Relaxed surfaces of Rb3AsSe4 (Pnma)

Miller indices refer to the conventional cell with roughly a = 9.8 Å, b = 11.3 Å, c = 9.8 Å. A slab's termination, or an adsorbate's site, needn't be the most stable one. Unless it was free, the lattice is the bulk crystal's, which may come from another functional.

A (011) slab (8 As, 24 Rb and 32 Se atoms), relaxed in r2SCAN:
64
Lattice="9.7587 0 0 0 15.2599 0 0 0 30.3046" pbc="T T F"
Se 3.293 7.498 8.04
Se 1.586 15.127 8.04
Se 0.062 5.801 9.096
Rb 6.198 5.869 9.063
Se 4.817 13.431 9.096
Rb 8.44 13.499 9.063
Rb 5.054 1.688 9.424
Rb 9.584 9.318 9.424
As 2.198 6.463 9.773
As 2.682 14.092 9.773
Rb 0.704 2.55 10.125
Rb 4.175 10.18 10.125
Se 3.431 4.663 10.643
Se 1.448 12.293 10.643
Se 7.842 0.591 11.231
Se 6.796 8.221 11.231
Se 2.913 0.338 11.554
Se 1.967 7.968 11.554
Se 6.303 3.83 12.181
Se 8.335 11.46 12.181
Rb 9.168 5.995 12.574
Rb 5.47 13.625 12.574
As 7.555 2.054 13.018
As 7.083 9.684 13.018
Rb 4.51 6.696 13.399
Rb 0.369 14.326 13.399
Se 9.637 2.761 13.808
Se 5.001 10.391 13.808
Rb 3.452 2.737 13.887
Rb 1.427 10.367 13.887
Se 6.474 0.954 14.753
Se 8.164 8.584 14.753
Se 1.595 6.675 15.551
Se 3.285 14.305 15.551
Rb 8.332 4.893 16.418
Rb 6.306 12.523 16.418
Se 4.757 4.869 16.497
Se 0.122 12.499 16.497
Rb 9.389 0.934 16.906
Rb 5.249 8.564 16.906
As 2.676 5.576 17.287
As 2.203 13.206 17.287
Rb 4.288 1.635 17.73
Rb 0.591 9.265 17.73
Se 1.423 3.8 18.124
Se 3.456 11.43 18.124
Se 7.792 7.292 18.751
Se 6.846 14.922 18.751
Se 2.962 7.039 19.073
Se 1.917 14.669 19.073
Se 8.311 2.967 19.662
Se 6.327 10.596 19.662
Rb 5.584 5.079 20.18
Rb 9.054 12.709 20.18
As 7.077 1.167 20.532
As 7.561 8.797 20.532
Rb 0.175 5.942 20.88
Rb 4.704 13.572 20.88
Rb 1.319 1.761 21.241
Se 4.942 1.829 21.208
Rb 3.561 9.391 21.241
Se 9.696 9.459 21.208
Se 8.172 0.132 22.265
Se 6.466 7.762 22.265

A (011) slab (8 As, 24 Rb and 32 Se atoms), relaxed in r2SCAN with the first 28 atoms held:
64
Lattice="9.7587 0 0 0 15.2599 0 0 0 31.0653" pbc="T T F"
Se 4.739 4.927 13.009
Rb 8.329 4.915 12.995
Rb 6.309 12.545 12.995
Se 0.141 12.557 13.009
Rb 9.236 0.936 13.559
Rb 5.402 8.566 13.559
As 2.662 5.644 13.822
As 2.217 13.274 13.822
Rb 4.356 1.658 14.377
Rb 0.523 9.288 14.377
Se 1.496 3.817 14.671
Se 3.383 11.447 14.671
Se 7.876 7.141 15.52
Se 2.996 7.164 15.545
Se 1.883 14.793 15.545
Se 6.762 14.771 15.52
Se 8.263 2.858 16.395
Se 6.375 10.488 16.395
Rb 5.402 5.017 16.688
Rb 9.236 12.647 16.688
As 7.097 1.031 17.243
As 7.541 8.661 17.243
Rb 0.523 5.739 17.507
Rb 4.356 13.369 17.507
Se 5.02 1.747 18.056
Rb 1.429 1.76 18.07
Rb 3.45 9.39 18.07
Se 9.618 9.377 18.056
Se 7.82 0.705 7.816
Se 6.818 8.335 7.816
Rb 8.968 5.842 8.913
Rb 5.67 13.472 8.913
Se 6.236 3.874 9.258
Se 8.402 11.504 9.258
As 7.498 1.976 9.686
As 7.14 9.606 9.686
Rb 4.7 6.802 10.047
Rb 0.18 14.432 10.047
Se 9.577 2.692 10.559
Se 5.061 10.322 10.559
Rb 3.415 2.561 10.764
Rb 1.465 10.191 10.764
Se 6.403 0.7 11.34
Se 8.235 8.33 11.34
Se 1.512 6.702 12.078
Se 3.368 14.332 12.078
Se 6.391 7.602 18.988
Se 8.247 15.232 18.988
Se 3.356 5.975 19.726
Se 1.524 13.605 19.726
Rb 6.344 4.113 20.301
Rb 8.294 11.743 20.301
Se 0.182 3.982 20.506
Se 4.697 11.612 20.506
Rb 9.579 7.502 21.018
Rb 5.059 15.132 21.018
As 2.261 4.699 21.379
As 2.619 12.329 21.379
Se 3.523 2.801 21.808
Se 1.356 10.431 21.808
Rb 0.791 0.832 22.153
Rb 4.088 8.462 22.153
Se 1.938 5.97 23.25
Se 2.941 13.6 23.25

A (001) slab (8 As, 24 Rb and 32 Se atoms), relaxed in r2SCAN:
64
Lattice="9.7587 0 0 0 11.4459 0 0 0 36.1186" pbc="T T F"
Se 7.999 2.861 7.839
Rb 0.335 0.318 8.678
Rb 0.335 5.405 8.678
Rb 6.106 8.584 9.758
Se 9.705 8.584 9.828
As 7.715 2.861 10.128
Se 3.26 6.665 10.136
Se 3.26 10.504 10.136
Se 6.597 0.935 10.813
Se 6.597 4.788 10.813
As 2.103 8.584 10.764
Se 0.077 2.861 11.194
Rb 3.717 2.861 11.207
Rb 9.284 6.193 12.577
Rb 9.284 10.976 12.577
Se 6.798 8.584 13.02
Se 1.902 8.584 13.076
Rb 4.357 6.208 13.537
Rb 4.357 10.961 13.537
Rb 8.33 2.861 14.576
Se 4.715 2.861 14.679
Se 1.487 0.925 15.247
Se 1.487 4.798 15.247
As 7.072 8.584 15.325
As 2.651 2.861 15.801
Se 8.23 6.655 15.918
Se 8.23 10.514 15.918
Rb 1.411 8.584 16.443
Se 4.977 8.584 16.363
Rb 5.382 0.504 17.496
Rb 5.382 5.219 17.496
Se 7.881 2.861 18.022
Se 3.002 2.861 18.097
Rb 0.503 0.504 18.623
Rb 0.503 5.219 18.623
Rb 6.29 8.584 19.675
Se 0.097 8.584 19.756
Se 3.35 6.655 20.2
Se 3.35 10.514 20.2
As 7.53 2.861 20.318
As 2.193 8.584 20.793
Se 6.366 0.925 20.871
Se 6.366 4.798 20.871
Se 9.594 2.861 21.439
Rb 3.451 2.861 21.543
Rb 9.236 6.208 22.581
Rb 9.236 10.961 22.581
Se 6.781 8.584 23.043
Se 1.919 8.584 23.098
Rb 4.405 6.193 23.541
Rb 4.405 10.976 23.541
Se 4.956 2.861 24.925
Rb 8.596 2.861 24.912
Se 1.718 0.935 25.305
Se 1.718 4.788 25.305
As 6.982 8.584 25.355
As 2.836 2.861 25.991
Se 8.14 6.665 25.983
Se 8.14 10.504 25.983
Se 4.825 8.584 26.291
Rb 1.227 8.584 26.36
Rb 5.214 0.318 27.44
Rb 5.214 5.405 27.44
Se 3.12 2.861 28.28

A (010) slab (4 As, 12 Rb and 16 Se atoms), relaxed in r2SCAN:
32
Lattice="9.7587 0 0 0 10.0923 0 0 0 26.3544" pbc="T T F"
Rb 5.353 6.976 8.101
Rb 0.474 8.162 8.101
Se 6.548 0.213 8.27
Se 1.669 4.833 8.27
Rb 3.629 1.122 10.087
Rb 8.508 3.924 10.087
As 2.7 5.39 10.262
Se 7.87 7.42 10.329
Se 2.99 7.719 10.329
As 7.58 9.749 10.262
Se 9.69 0.669 10.354
Se 4.811 4.377 10.354
Se 6.386 0.295 12.152
Se 1.507 4.751 12.152
Rb 5.398 7.032 12.717
Rb 0.518 8.106 12.717
Rb 9.24 1.986 13.638
Rb 4.361 3.06 13.638
Se 8.252 5.341 14.202
Se 3.373 9.798 14.202
Se 6.768 2.374 16.025
Se 1.889 2.673 16.025
Se 4.948 5.715 16.001
Se 0.068 9.424 16.001
As 2.179 0.344 16.093
As 7.058 4.702 16.093
Rb 1.25 6.169 16.268
Rb 6.13 8.97 16.268
Se 8.09 5.259 18.084
Se 3.21 9.879 18.084
Rb 9.285 1.93 18.253
Rb 4.406 3.116 18.253

A (111) slab (8 As, 24 Rb and 32 Se atoms), relaxed in r2SCAN with the first 22 atoms held:
64
Lattice="14.0388 0 0 6.7835 13.4248 0 0 0 27.6431" pbc="T T F"
Se 13.296 11.344 11.741
Se 7.3 4.476 11.995
Se 4.195 6.601 12.223
Rb 5.962 1.337 12.588
Se 11.688 6.362 12.614
Rb 14.861 8.053 12.582
Rb 12.254 0.099 12.711
Rb 15.819 4.048 12.693
Se 7.486 10.732 12.739
Se 16.938 10.77 12.677
Rb 10.036 3.423 13.712
Rb 10.787 10.001 13.931
Se 13.336 2.692 14.905
Rb 8.568 13.326 14.932
Se 3.884 2.655 14.966
Se 9.134 7.063 15.029
Rb 5.003 9.377 14.95
Rb 5.962 5.371 15.061
Rb 14.861 12.087 15.055
Se 16.628 6.823 15.42
Se 13.522 8.949 15.648
Se 7.526 2.081 15.902
Rb 10.962 0.276 8.459
Se 6.123 6.316 8.925
Se 10.802 6.34 8.881
Rb 8.553 3.867 9.017
Se 15.824 10.955 8.997
Rb 14.908 2.473 9.218
Rb 12.93 8.908 9.217
Rb 11.787 13.234 9.285
Se 6.501 12.489 9.485
Se 9.74 10.523 9.735
Se 14.379 5.767 9.989
Rb 4.857 9.354 10.128
Se 4.201 3.237 10.287
As 12.142 5.399 10.519
Se 11.694 3.082 10.586
As 5.408 5.193 10.805
As 8.277 11.896 10.871
As 15.507 11.782 11.15
Se 9.075 0.669 11.171
Rb 8.595 7.591 11.318
Se 2.534 0.464 11.534
Se 18.289 12.961 16.109
Rb 12.227 5.834 16.325
As 5.315 1.643 16.493
Se 11.747 12.756 16.472
As 12.545 1.528 16.772
As 15.414 8.232 16.838
As 8.68 8.025 17.124
Se 9.128 10.343 17.057
Se 16.621 10.187 17.356
Rb 15.966 4.07 17.515
Se 6.444 7.658 17.654
Se 11.082 2.902 17.908
Se 14.321 0.936 18.158
Rb 9.035 0.19 18.358
Rb 7.893 4.517 18.426
Rb 5.914 10.951 18.426
Se 4.998 2.47 18.646
Rb 12.269 9.558 18.627
Se 14.699 7.109 18.718
Se 10.021 7.085 18.762
Rb 9.86 13.149 19.184
